Relaxed structures from a DFT study of CF2CO adsorbed on Ir(211)

They can include metastable forms and reference structures, such as a clean host or a free molecule. Learned potentials proposed many of the starting structures, and made any amorphous part.

A slab (C2F2Ir72O), relaxed in rev-vdW-DF2 with the first 36 atoms held:
77
Lattice="10.5678 0 0 -2.1136 10.3543 0 0 0 25" pbc="T T F"
Ir 9.511 0.863 6
Ir 7.397 2.589 6
Ir 5.284 4.314 6
Ir 3.17 6.04 6
Ir 1.057 7.766 6
Ir -1.057 9.492 6
Ir 3.523 0 6.788
Ir 1.409 1.726 6.788
Ir -0.705 3.451 6.788
Ir 7.75 5.177 6.788
Ir 5.636 6.903 6.788
Ir 3.523 8.629 6.788
Ir 5.988 0.863 7.575
Ir 3.875 2.589 7.575
Ir 1.761 4.314 7.575
Ir -0.352 6.04 7.575
Ir 8.102 7.766 7.575
Ir 5.988 9.492 7.575
Ir 0 0 8.363
Ir 8.454 1.726 8.363
Ir 6.341 3.451 8.363
Ir 4.227 5.177 8.363
Ir 2.114 6.903 8.363
Ir 0 8.629 8.363
Ir 2.466 0.863 9.151
Ir 0.352 2.589 9.151
Ir 8.806 4.314 9.151
Ir 6.693 6.04 9.151
Ir 4.579 7.766 9.151
Ir 2.466 9.492 9.151
Ir 7.045 0 9.938
Ir 4.932 1.726 9.938
Ir 2.818 3.451 9.938
Ir 0.705 5.177 9.938
Ir -1.409 6.903 9.938
Ir 7.045 8.629 9.938
Ir 9.497 0.845 10.721
Ir 7.383 2.569 10.717
Ir 5.271 4.296 10.717
Ir 3.154 6.02 10.72
Ir 1.04 7.748 10.715
Ir -1.072 9.472 10.717
Ir 1.392 1.7 11.458
Ir 9.843 3.429 11.456
Ir 7.731 5.15 11.457
Ir 5.617 6.876 11.456
Ir 3.499 8.601 11.457
Ir 1.387 10.33 11.457
Ir 5.99 0.869 12.262
Ir 3.89 2.594 12.252
Ir 1.768 4.323 12.263
Ir -0.346 6.055 12.257
Ir 8.109 7.768 12.261
Ir 5.995 9.497 12.254
Ir 0.003 0.002 13.149
Ir 8.455 1.727 13.148
Ir 6.343 3.45 13.142
Ir 4.229 5.176 13.129
Ir 2.107 6.9 13.133
Ir 0 8.626 13.14
Ir 2.461 0.837 13.78
Ir 0.332 2.564 13.773
Ir 8.797 4.305 13.781
Ir 6.678 6.026 13.777
Ir 4.571 7.753 13.775
Ir 2.455 9.476 13.779
Ir 4.886 1.648 14.504
Ir 2.747 3.384 14.542
Ir 9.091 6.84 14.504
Ir 6.984 8.553 14.501
Ir 4.874 10.276 14.5
Ir 0.645 5.096 14.554
C 2.824 4.304 16.326
C 1.538 5.199 16.421
F 1.875 6.462 16.819
O 3.674 4.228 17.171
F 0.713 4.679 17.386

A slab (C2F2Ir72O), relaxed in rev-vdW-DF2 with the first 36 atoms held:
77
Lattice="10.5678 0 0 -2.1136 10.3543 0 0 0 25" pbc="T T F"
Ir 9.511 0.863 6
Ir 7.397 2.589 6
Ir 5.284 4.314 6
Ir 3.17 6.04 6
Ir 1.057 7.766 6
Ir -1.057 9.492 6
Ir 3.523 0 6.788
Ir 1.409 1.726 6.788
Ir -0.705 3.451 6.788
Ir 7.75 5.177 6.788
Ir 5.636 6.903 6.788
Ir 3.523 8.629 6.788
Ir 5.988 0.863 7.575
Ir 3.875 2.589 7.575
Ir 1.761 4.314 7.575
Ir -0.352 6.04 7.575
Ir 8.102 7.766 7.575
Ir 5.988 9.492 7.575
Ir 0 0 8.363
Ir 8.454 1.726 8.363
Ir 6.341 3.451 8.363
Ir 4.227 5.177 8.363
Ir 2.114 6.903 8.363
Ir 0 8.629 8.363
Ir 2.466 0.863 9.151
Ir 0.352 2.589 9.151
Ir 8.806 4.314 9.151
Ir 6.693 6.04 9.151
Ir 4.579 7.766 9.151
Ir 2.466 9.492 9.151
Ir 7.045 0 9.938
Ir 4.932 1.726 9.938
Ir 2.818 3.451 9.938
Ir 0.705 5.177 9.938
Ir -1.409 6.903 9.938
Ir 7.045 8.629 9.938
Ir 9.497 0.848 10.713
Ir 7.393 2.583 10.699
Ir 5.272 4.297 10.713
Ir 3.158 6.019 10.714
Ir 1.044 7.751 10.725
Ir -1.074 9.475 10.714
Ir 1.389 1.699 11.45
Ir 9.842 3.429 11.457
Ir 7.732 5.152 11.458
Ir 5.614 6.878 11.45
Ir 3.488 8.601 11.47
Ir 1.389 10.315 11.47
Ir 6 0.878 12.25
Ir 3.886 2.591 12.246
Ir -0.361 6.029 12.245
Ir 5.988 9.502 12.246
Ir 1.753 4.331 12.254
Ir 8.12 7.76 12.254
Ir 8.459 1.724 13.143
Ir 6.338 3.456 13.143
Ir 4.206 5.19 13.124
Ir -2.097 10.336 13.123
Ir 2.109 6.906 13.281
Ir 0.005 8.625 13.281
Ir 2.442 0.887 13.775
Ir 0.334 2.569 13.773
Ir 8.769 4.268 13.774
Ir 6.677 6.018 13.773
Ir 4.608 7.747 13.775
Ir 2.516 9.553 13.873
Ir 4.872 1.728 14.503
Ir 2.76 3.379 14.49
Ir 9.005 6.856 14.55
Ir 6.986 8.557 14.49
Ir 4.946 10.297 14.503
Ir 0.689 5.017 14.55
C 1.011 7.709 14.87
O 0.269 6.801 15.619
C 1.828 8.711 15.634
F 2.763 8.129 16.454
F 1.071 9.51 16.455

A slab (C2F2Ir72O), relaxed in rev-vdW-DF2 with the first 36 atoms held:
77
Lattice="10.5678 0 0 -2.1136 10.3543 0 0 0 25" pbc="T T F"
Ir 9.511 0.863 6
Ir 7.397 2.589 6
Ir 5.284 4.314 6
Ir 3.17 6.04 6
Ir 1.057 7.766 6
Ir -1.057 9.492 6
Ir 3.523 0 6.788
Ir 1.409 1.726 6.788
Ir -0.705 3.451 6.788
Ir 7.75 5.177 6.788
Ir 5.636 6.903 6.788
Ir 3.523 8.629 6.788
Ir 5.988 0.863 7.575
Ir 3.875 2.589 7.575
Ir 1.761 4.314 7.575
Ir -0.352 6.04 7.575
Ir 8.102 7.766 7.575
Ir 5.988 9.492 7.575
Ir 0 0 8.363
Ir 8.454 1.726 8.363
Ir 6.341 3.451 8.363
Ir 4.227 5.177 8.363
Ir 2.114 6.903 8.363
Ir 0 8.629 8.363
Ir 2.466 0.863 9.151
Ir 0.352 2.589 9.151
Ir 8.806 4.314 9.151
Ir 6.693 6.04 9.151
Ir 4.579 7.766 9.151
Ir 2.466 9.492 9.151
Ir 7.045 0 9.938
Ir 4.932 1.726 9.938
Ir 2.818 3.451 9.938
Ir 0.705 5.177 9.938
Ir -1.409 6.903 9.938
Ir 7.045 8.629 9.938
Ir 9.503 0.839 10.722
Ir 7.385 2.579 10.702
Ir 5.265 4.297 10.715
Ir 3.158 6.022 10.716
Ir 1.045 7.746 10.708
Ir -1.076 9.474 10.717
Ir 1.389 10.326 11.444
Ir 1.378 1.689 11.463
Ir 9.849 3.416 11.472
Ir 7.728 5.159 11.454
Ir 5.612 6.874 11.46
Ir 3.504 8.602 11.455
Ir 6.003 0.868 12.249
Ir 3.869 2.593 12.251
Ir 1.75 4.296 12.27
Ir -0.353 6.053 12.252
Ir 8.104 7.782 12.26
Ir 5.996 9.497 12.262
Ir 8.425 1.742 13.088
Ir 6.341 3.448 13.134
Ir 4.223 5.181 13.136
Ir 2.102 6.901 13.132
Ir 0.011 8.634 13.124
Ir 0.004 0.013 13.348
Ir 2.517 0.854 13.773
Ir 0.35 2.615 13.841
Ir 8.783 4.314 13.775
Ir 6.675 6.009 13.784
Ir 4.545 7.739 13.783
Ir 2.453 9.472 13.773
Ir 4.894 1.66 14.495
Ir 2.802 3.4 14.507
Ir 0.646 5.149 14.503
Ir 9.113 6.82 14.498
Ir 4.845 10.288 14.495
Ir 6.949 8.504 14.551
C 10.365 0.401 15.278
O -0.126 1.57 15.725
C 7.813 9.559 16.108
F -1.655 8.949 16.685
F 6.989 9.905 17.14

A slab (C2F2Ir72O), relaxed in rev-vdW-DF2 with the first 36 atoms held:
77
Lattice="10.5678 0 0 -2.1136 10.3543 0 0 0 25" pbc="T T F"
Ir 9.511 0.863 6
Ir 7.397 2.589 6
Ir 5.284 4.314 6
Ir 3.17 6.04 6
Ir 1.057 7.766 6
Ir -1.057 9.492 6
Ir 3.523 0 6.788
Ir 1.409 1.726 6.788
Ir -0.705 3.451 6.788
Ir 7.75 5.177 6.788
Ir 5.636 6.903 6.788
Ir 3.523 8.629 6.788
Ir 5.988 0.863 7.575
Ir 3.875 2.589 7.575
Ir 1.761 4.314 7.575
Ir -0.352 6.04 7.575
Ir 8.102 7.766 7.575
Ir 5.988 9.492 7.575
Ir 0 0 8.363
Ir 8.454 1.726 8.363
Ir 6.341 3.451 8.363
Ir 4.227 5.177 8.363
Ir 2.114 6.903 8.363
Ir 0 8.629 8.363
Ir 2.466 0.863 9.151
Ir 0.352 2.589 9.151
Ir 8.806 4.314 9.151
Ir 6.693 6.04 9.151
Ir 4.579 7.766 9.151
Ir 2.466 9.492 9.151
Ir 7.045 0 9.938
Ir 4.932 1.726 9.938
Ir 2.818 3.451 9.938
Ir 0.705 5.177 9.938
Ir -1.409 6.903 9.938
Ir 7.045 8.629 9.938
Ir 9.499 0.847 10.722
Ir 7.38 2.568 10.713
Ir 5.269 4.295 10.719
Ir 3.159 6.024 10.719
Ir 1.044 7.747 10.721
Ir -1.067 9.474 10.716
Ir 1.387 1.7 11.457
Ir 9.84 3.423 11.458
Ir 7.727 5.159 11.455
Ir 5.607 6.885 11.473
Ir 3.509 8.598 11.471
Ir 1.399 10.33 11.452
Ir 8.101 7.771 12.245
Ir 6.016 0.853 12.287
Ir 3.884 2.591 12.255
Ir 1.766 4.321 12.256
Ir -0.348 6.049 12.257
Ir 5.99 9.485 12.269
Ir 8.455 1.725 13.137
Ir 6.351 3.457 13.143
Ir 4.227 5.166 13.127
Ir 2.11 6.903 13.14
Ir 0.006 8.638 13.147
Ir 8.452 10.345 13.14
Ir 2.451 0.854 13.774
Ir 0.346 2.581 13.78
Ir 8.806 4.303 13.778
Ir 6.706 6.009 13.762
Ir 2.447 9.492 13.768
Ir 4.539 7.71 13.887
Ir 4.854 1.683 14.502
Ir 2.763 3.376 14.502
Ir 0.645 5.106 14.5
Ir 9.112 6.842 14.5
Ir 6.98 0.046 14.554
Ir 7.059 8.547 14.585
C 4.665 7.444 15.979
C 5.603 8.63 15.979
F 5.215 6.267 16.398
O 5.218 9.736 16.521
F 3.527 7.621 16.689

A slab (C2F2Ir72O), relaxed in rev-vdW-DF2 with the first 36 atoms held:
77
Lattice="10.5678 0 0 -2.1136 10.3543 0 0 0 25" pbc="T T F"
Ir 9.511 0.863 6
Ir 7.397 2.589 6
Ir 5.284 4.314 6
Ir 3.17 6.04 6
Ir 1.057 7.766 6
Ir -1.057 9.492 6
Ir 3.523 0 6.788
Ir 1.409 1.726 6.788
Ir -0.705 3.451 6.788
Ir 7.75 5.177 6.788
Ir 5.636 6.903 6.788
Ir 3.523 8.629 6.788
Ir 5.988 0.863 7.575
Ir 3.875 2.589 7.575
Ir 1.761 4.314 7.575
Ir -0.352 6.04 7.575
Ir 8.102 7.766 7.575
Ir 5.988 9.492 7.575
Ir 0 0 8.363
Ir 8.454 1.726 8.363
Ir 6.341 3.451 8.363
Ir 4.227 5.177 8.363
Ir 2.114 6.903 8.363
Ir 0 8.629 8.363
Ir 2.466 0.863 9.151
Ir 0.352 2.589 9.151
Ir 8.806 4.314 9.151
Ir 6.693 6.04 9.151
Ir 4.579 7.766 9.151
Ir 2.466 9.492 9.151
Ir 7.045 0 9.938
Ir 4.932 1.726 9.938
Ir 2.818 3.451 9.938
Ir 0.705 5.177 9.938
Ir -1.409 6.903 9.938
Ir 7.045 8.629 9.938
Ir 9.496 0.845 10.713
Ir 7.382 2.571 10.721
Ir 5.273 4.301 10.72
Ir 3.159 6.021 10.722
Ir 1.045 7.746 10.717
Ir -1.073 9.469 10.728
Ir 3.509 8.607 11.447
Ir 1.393 1.696 11.451
Ir 9.84 3.433 11.452
Ir 7.727 5.161 11.475
Ir 5.63 6.875 11.477
Ir 1.386 10.33 11.452
Ir 5.994 0.87 12.254
Ir 3.884 2.596 12.257
Ir 1.764 4.321 12.258
Ir -0.351 6.051 12.257
Ir 8.108 7.767 12.272
Ir 6.006 9.486 12.266
Ir 8.46 1.718 13.141
Ir 6.342 3.459 13.14
Ir 4.238 5.178 13.149
Ir 2.113 6.91 13.143
Ir -0.003 8.62 13.145
Ir 8.449 10.341 13.137
Ir 2.456 0.85 13.775
Ir 0.347 2.561 13.77
Ir 8.826 4.26 13.753
Ir 4.534 7.769 13.758
Ir 2.449 9.478 13.773
Ir 6.668 6.01 13.919
Ir 4.871 1.647 14.502
Ir 2.758 3.37 14.499
Ir 0.692 5.083 14.497
Ir 6.955 8.648 14.535
Ir 4.85 10.32 14.495
Ir 9.181 6.779 14.583
C 7.207 6.578 15.835
O 6.709 7.673 16.334
C 8.458 6.048 16.424
F 8.525 4.701 16.642
F 8.896 6.662 17.543
